Relaxed structures: P213 RuSi(100) on Fm-3m PbTe(100)

1 cell of RuSi(100) on 1 of PbTe(100), with [001] along [011]; the film is strained by −2.1% and −2.1% in the plane and +2.9% along its normal. The learned potential PET-MAD placed the film on the substrate, for up to three pairs of terminations. DFT then relaxed up to 6 Å on each side of the interface, with the rest of the substrate held and the rest of the film rigid, and the same atoms of each slab alone.

The interface (7 Pb, 20 Ru, 20 Si and 7 Te atoms), relaxed in r2SCAN+rVV10:
54
Lattice="4.6017 0 0 0 4.6017 0 0 0 57.6" pbc="T T F"
Te 2.296 2.303 6.593
Pb 4.596 0.011 6.742
Pb 2.304 2.302 9.715
Te 0 4.597 9.814
Pb 0 0 13.107
Te 2.301 2.301 13.107
Te 0 0 16.361
Pb 2.301 2.301 16.361
Pb 0 0 19.615
Te 2.301 2.301 19.615
Pb 2.247 2.347 22.742
Te 0.022 4.597 22.822
Te 2.863 1.864 25.995
Pb 0.593 4.16 26.44
Ru 2.187 2.631 28.46
Si 3.007 0.318 28.705
Si 4.467 2.502 29.338
Ru 0.718 0.289 29.552
Si 2.152 1.633 30.936
Ru 3.102 3.819 30.897
Si 0.717 3.939 31.787
Ru 4.354 1.509 31.963
Ru 2.051 2.602 33.23
Si 2.994 0.178 33.385
Si 4.46 2.482 34.172
Ru 0.8 0.307 34.364
Ru 3.102 3.778 35.627
Si 2.151 1.608 35.82
Si 0.696 3.902 36.593
Ru 4.352 1.479 36.784
Ru 2.057 2.606 38.048
Si 3.001 0.179 38.239
Si 4.46 2.482 39.012
Ru 0.8 0.307 39.204
Ru 3.102 3.778 40.467
Si 2.151 1.608 40.66
Si 0.696 3.902 41.433
Ru 4.352 1.479 41.623
Ru 2.057 2.606 42.888
Si 3.001 0.179 43.079
Si 4.46 2.482 43.851
Ru 0.8 0.307 44.044
Ru 3.102 3.778 45.307
Si 2.151 1.608 45.499
Si 0.697 3.907 46.272
Ru 4.356 1.492 46.452
Ru 2.064 2.587 47.718
Si 3.008 0.159 47.874
Si 4.466 2.468 48.736
Ru 0.799 0.26 48.772
Ru 3.041 3.853 50.107
Si 2.196 1.624 50.282
Ru 4.529 1.555 51.042
Si 0.73 3.84 51.002

The strained slab of P213 RuSi(100) alone (20 Ru and 20 Si atoms), relaxed in r2SCAN+rVV10:
40
Lattice="4.6017 0 0 0 4.6017 0 0 0 35.84" pbc="T T F"
Si 2.995 0.186 6.742
Ru 2.224 2.486 6.686
Si 4.505 2.487 7.415
Ru 0.735 0.257 7.659
Si 2.191 1.61 8.993
Ru 3.126 3.812 8.979
Si 0.733 3.927 9.873
Ru 4.367 1.489 10.048
Ru 2.059 2.589 11.307
Si 3.001 0.168 11.466
Si 4.467 2.471 12.255
Ru 0.808 0.296 12.447
Ru 3.109 3.767 13.711
Si 2.159 1.597 13.903
Si 0.704 3.891 14.677
Ru 4.36 1.468 14.867
Ru 2.065 2.595 16.131
Si 3.009 0.168 16.322
Si 4.467 2.471 17.095
Ru 0.808 0.296 17.287
Ru 3.109 3.767 18.55
Si 2.159 1.597 18.743
Si 0.704 3.891 19.516
Ru 4.36 1.468 19.707
Ru 2.065 2.595 20.971
Si 3.009 0.168 21.162
Si 4.467 2.471 21.934
Ru 0.808 0.296 22.127
Ru 3.109 3.767 23.39
Si 2.159 1.597 23.583
Si 0.704 3.896 24.355
Ru 4.363 1.481 24.535
Ru 2.071 2.576 25.801
Si 3.015 0.147 25.958
Si 4.473 2.457 26.819
Ru 0.806 0.249 26.855
Ru 3.048 3.842 28.19
Si 2.203 1.613 28.365
Ru 4.536 1.544 29.125
Si 0.737 3.829 29.085
